Relaxed structures from a DFT study of CH3CH2CH2CH adsorbed on Si-terminated HfSi(210) (axes b < c < a)

They can include metastable forms and reference structures, such as a clean host or a free molecule. Learned potentials proposed many of the starting structures, and made any amorphous part.

A slab (C4H8Hf24Si24), relaxed in rev-vdW-DF2 with the first 20 atoms held:
60
Lattice="11.48 0 0 -4.7718 9.3161 0 0 0 25" pbc="T T F"
Si 0.788 1.233 6
Si 4.815 4.577 6
Si -1.598 5.891 6
Si 2.429 9.235 6
Hf 9.566 1.217 6.156
Hf 3.223 2.393 6.156
Hf 7.18 5.875 6.156
Hf 0.837 7.051 6.156
Hf 6.514 2.595 6.669
Hf 0.172 3.771 6.669
Hf 4.129 7.253 6.669
Hf -2.214 8.428 6.669
Si 4.923 0.411 6.825
Si 8.95 3.754 6.825
Si 2.537 5.069 6.825
Si 6.564 8.412 6.825
Si 2.329 3.303 8.543
Si 7.395 4.618 8.543
Si -0.057 7.961 8.543
Si 5.009 9.276 8.543
Hf 4.691 4.63 8.744
Hf 2.297 9.277 8.75
Hf 0.736 1.111 8.77
Hf -1.65 5.765 8.756
Hf 4.025 1.33 9.236
Hf 9.179 2.481 9.25
Hf 1.648 5.996 9.247
Si 6.446 2.536 9.34
Si 0.074 3.761 9.349
Hf 6.778 7.143 9.271
Si 4.055 7.202 9.368
Si -2.318 8.412 9.361
Hf 2.228 3.34 11.18
Si 4.912 3.273 11.249
Hf 7.301 4.557 11.226
Hf -0.131 7.993 11.182
Hf 4.95 9.227 11.182
Si -2.521 6.753 11.307
Si -0.164 2.097 11.359
Si 2.561 7.985 11.367
Hf 1.619 0.144 11.629
Hf 6.741 1.252 11.609
Hf -0.798 4.765 11.621
Hf 4.409 5.895 11.664
Si 4.013 1.183 12.07
Si 9.01 2.589 12.062
Si 1.607 5.849 12.06
Si 6.672 7.41 12.138
C 6.278 5.777 13.049
H 7.181 5.214 13.408
H 4.152 5.958 13.783
H 5.121 3.613 14.24
C 5.227 5.766 14.153
H 5.349 6.629 14.834
C 5.162 4.458 14.947
H 3.02 4.462 15.332
H 6.106 4.354 15.508
C 3.966 4.404 15.894
H 3.958 3.467 16.467
H 3.984 5.239 16.612

A slab (C4H8Hf24Si24), relaxed in rev-vdW-DF2 with the first 20 atoms held:
60
Lattice="11.48 0 0 -4.7718 9.3161 0 0 0 25" pbc="T T F"
Si 0.788 1.233 6
Si 4.815 4.577 6
Si -1.598 5.891 6
Si 2.429 9.235 6
Hf 9.566 1.217 6.156
Hf 3.223 2.393 6.156
Hf 7.18 5.875 6.156
Hf 0.837 7.051 6.156
Hf 6.514 2.595 6.669
Hf 0.172 3.771 6.669
Hf 4.129 7.253 6.669
Hf -2.214 8.428 6.669
Si 4.923 0.411 6.825
Si 8.95 3.754 6.825
Si 2.537 5.069 6.825
Si 6.564 8.412 6.825
Si 2.329 3.303 8.543
Si 7.395 4.618 8.543
Si -0.057 7.961 8.543
Si 5.009 9.276 8.543
Hf 4.691 4.63 8.744
Hf 2.297 9.278 8.75
Hf 0.736 1.112 8.77
Hf -1.65 5.765 8.756
Hf 4.025 1.33 9.236
Hf 9.179 2.481 9.25
Hf 1.648 5.996 9.246
Si 6.446 2.536 9.341
Si 0.074 3.761 9.349
Hf 6.778 7.143 9.27
Si 4.055 7.202 9.368
Si -2.318 8.412 9.361
Hf 2.228 3.34 11.18
Si 4.911 3.273 11.249
Hf 7.3 4.557 11.226
Hf -0.131 7.994 11.182
Hf 4.949 9.228 11.182
Si -2.521 6.753 11.307
Si -0.164 2.097 11.359
Si 2.561 7.985 11.367
Hf 1.62 0.144 11.629
Hf 6.741 1.252 11.609
Hf -0.798 4.765 11.621
Hf 4.409 5.895 11.664
Si 4.013 1.183 12.07
Si 9.01 2.59 12.062
Si 1.606 5.849 12.06
Si 6.672 7.41 12.137
C 6.277 5.778 13.049
H 7.18 5.215 13.409
H 4.152 5.963 13.782
H 5.114 3.617 14.242
C 5.227 5.77 14.153
H 5.349 6.633 14.833
C 5.159 4.462 14.949
H 3.019 4.475 15.338
H 6.105 4.356 15.508
C 3.966 4.414 15.898
H 3.955 3.477 16.472
H 3.988 5.25 16.615

A slab (C4H8Hf24Si24), relaxed in rev-vdW-DF2 with the first 20 atoms held:
60
Lattice="11.48 0 0 -4.7718 9.3161 0 0 0 25" pbc="T T F"
Si 0.788 1.233 6
Si 4.815 4.577 6
Si -1.598 5.891 6
Si 2.429 9.235 6
Hf 9.566 1.217 6.156
Hf 3.223 2.393 6.156
Hf 7.18 5.875 6.156
Hf 0.837 7.051 6.156
Hf 6.514 2.595 6.669
Hf 0.172 3.771 6.669
Hf 4.129 7.253 6.669
Hf -2.214 8.428 6.669
Si 4.923 0.411 6.825
Si 8.95 3.754 6.825
Si 2.537 5.069 6.825
Si 6.564 8.412 6.825
Si 2.329 3.303 8.543
Si 7.395 4.618 8.543
Si -0.057 7.961 8.543
Si 5.009 9.276 8.543
Hf 4.691 4.63 8.745
Hf 2.297 9.277 8.75
Hf 0.736 1.112 8.77
Hf -1.65 5.765 8.756
Hf 4.025 1.33 9.236
Hf 1.648 5.996 9.247
Si 6.446 2.536 9.34
Hf 9.179 2.481 9.25
Si 0.074 3.761 9.35
Hf 6.778 7.143 9.27
Si 4.055 7.201 9.37
Si -2.318 8.412 9.36
Hf 2.227 3.34 11.18
Si 4.911 3.273 11.249
Hf 7.3 4.558 11.224
Hf -0.131 7.994 11.182
Hf 4.948 9.229 11.182
Si -2.52 6.754 11.305
Si -0.165 2.097 11.359
Si 2.561 7.985 11.368
Hf 1.62 0.145 11.629
Hf 6.741 1.253 11.609
Hf -0.799 4.765 11.621
Hf 4.41 5.896 11.67
Si 4.013 1.183 12.069
Si 9.008 2.591 12.063
Si 1.606 5.85 12.062
Si 6.671 7.412 12.132
C 6.282 5.776 13.044
H 7.198 5.23 13.391
H 4.176 5.985 13.803
C 5.248 5.774 14.164
H 4.997 3.628 14.274
H 5.397 6.634 14.842
C 5.172 4.468 14.967
H 7.314 4.051 15.169
H 4.289 4.519 15.626
C 6.426 4.211 15.8
H 6.302 3.31 16.417
H 6.637 5.056 16.474

A slab (C4H8Hf24Si24), relaxed in rev-vdW-DF2 with the first 20 atoms held:
60
Lattice="11.48 0 0 -4.7718 9.3161 0 0 0 25" pbc="T T F"
Si 0.788 1.233 6
Si 4.815 4.577 6
Si -1.598 5.891 6
Si 2.429 9.235 6
Hf 9.566 1.217 6.156
Hf 3.223 2.393 6.156
Hf 7.18 5.875 6.156
Hf 0.837 7.051 6.156
Hf 6.514 2.595 6.669
Hf 0.172 3.771 6.669
Hf 4.129 7.253 6.669
Hf -2.214 8.428 6.669
Si 4.923 0.411 6.825
Si 8.95 3.754 6.825
Si 2.537 5.069 6.825
Si 6.564 8.412 6.825
Si 2.329 3.303 8.543
Si 7.395 4.618 8.543
Si -0.057 7.961 8.543
Si 5.009 9.276 8.543
Hf 4.69 4.629 8.746
Hf 0.736 1.112 8.77
Hf -1.65 5.765 8.756
Hf 2.297 9.278 8.75
Hf 4.026 1.331 9.238
Hf 9.179 2.481 9.25
Hf 1.648 5.996 9.247
Si 6.446 2.536 9.342
Si 0.074 3.761 9.349
Hf 6.778 7.143 9.267
Si 4.055 7.202 9.368
Si -2.318 8.412 9.36
Hf 2.228 3.34 11.181
Hf 7.303 4.558 11.222
Hf -0.13 7.995 11.182
Hf 4.95 9.228 11.182
Si 4.913 3.275 11.26
Si -2.518 6.754 11.306
Si -0.164 2.097 11.359
Si 2.562 7.986 11.369
Hf 1.621 0.146 11.627
Hf 6.742 1.253 11.611
Hf -0.798 4.765 11.62
Hf 4.407 5.896 11.665
Si 4.013 1.183 12.071
Si 9.011 2.59 12.062
Si 1.605 5.851 12.06
Si 6.675 7.407 12.127
C 6.282 5.772 13.038
H 7.186 5.199 13.382
H 4.17 5.947 13.801
C 5.249 5.775 14.156
H 5.198 4.766 14.604
H 5.413 7.836 14.775
C 5.454 6.838 15.246
H 7.631 6.774 15.297
C 6.778 6.66 15.983
H 4.611 6.787 15.956
H 6.846 5.661 16.442
H 6.887 7.406 16.782

A slab (C4H8Hf24Si24), relaxed in rev-vdW-DF2 with the first 20 atoms held:
60
Lattice="11.48 0 0 -4.7718 9.3161 0 0 0 25" pbc="T T F"
Si 0.788 1.233 6
Si 4.815 4.577 6
Si -1.598 5.891 6
Si 2.429 9.235 6
Hf 9.566 1.217 6.156
Hf 3.223 2.393 6.156
Hf 7.18 5.875 6.156
Hf 0.837 7.051 6.156
Hf 6.514 2.595 6.669
Hf 0.172 3.771 6.669
Hf 4.129 7.253 6.669
Hf -2.214 8.428 6.669
Si 4.923 0.411 6.825
Si 8.95 3.754 6.825
Si 2.537 5.069 6.825
Si 6.564 8.412 6.825
Si 2.329 3.303 8.543
Si 7.395 4.618 8.543
Si -0.057 7.961 8.543
Si 5.009 9.276 8.543
Hf 4.691 4.629 8.745
Hf 0.736 1.112 8.77
Hf -1.65 5.765 8.756
Hf 2.296 9.279 8.751
Hf 4.025 1.331 9.238
Hf 9.178 2.481 9.25
Hf 1.647 5.996 9.246
Si 6.446 2.537 9.342
Si 0.073 3.761 9.349
Hf 6.778 7.142 9.268
Si 4.054 7.202 9.366
Si -2.318 8.412 9.36
Hf 2.227 3.34 11.18
Hf 7.301 4.559 11.225
Hf -0.131 7.994 11.182
Hf 4.95 9.228 11.182
Si 4.912 3.275 11.26
Si -2.521 6.754 11.308
Si -0.164 2.097 11.359
Si 2.562 7.986 11.369
Hf 1.619 0.145 11.627
Hf 6.741 1.253 11.612
Hf -0.799 4.765 11.62
Hf 4.408 5.895 11.66
Si 4.013 1.183 12.071
Si 9.01 2.589 12.061
Si 1.604 5.851 12.058
Si 6.673 7.408 12.133
C 6.276 5.781 13.051
H 7.173 5.207 13.406
H 4.141 5.927 13.767
C 5.219 5.778 14.145
H 5.165 4.773 14.6
H 5.455 7.837 14.735
C 5.358 6.855 15.229
H 3.236 7.072 15.665
H 6.305 6.679 15.767
C 4.178 6.864 16.196
H 4.068 5.893 16.703
H 4.304 7.634 16.97
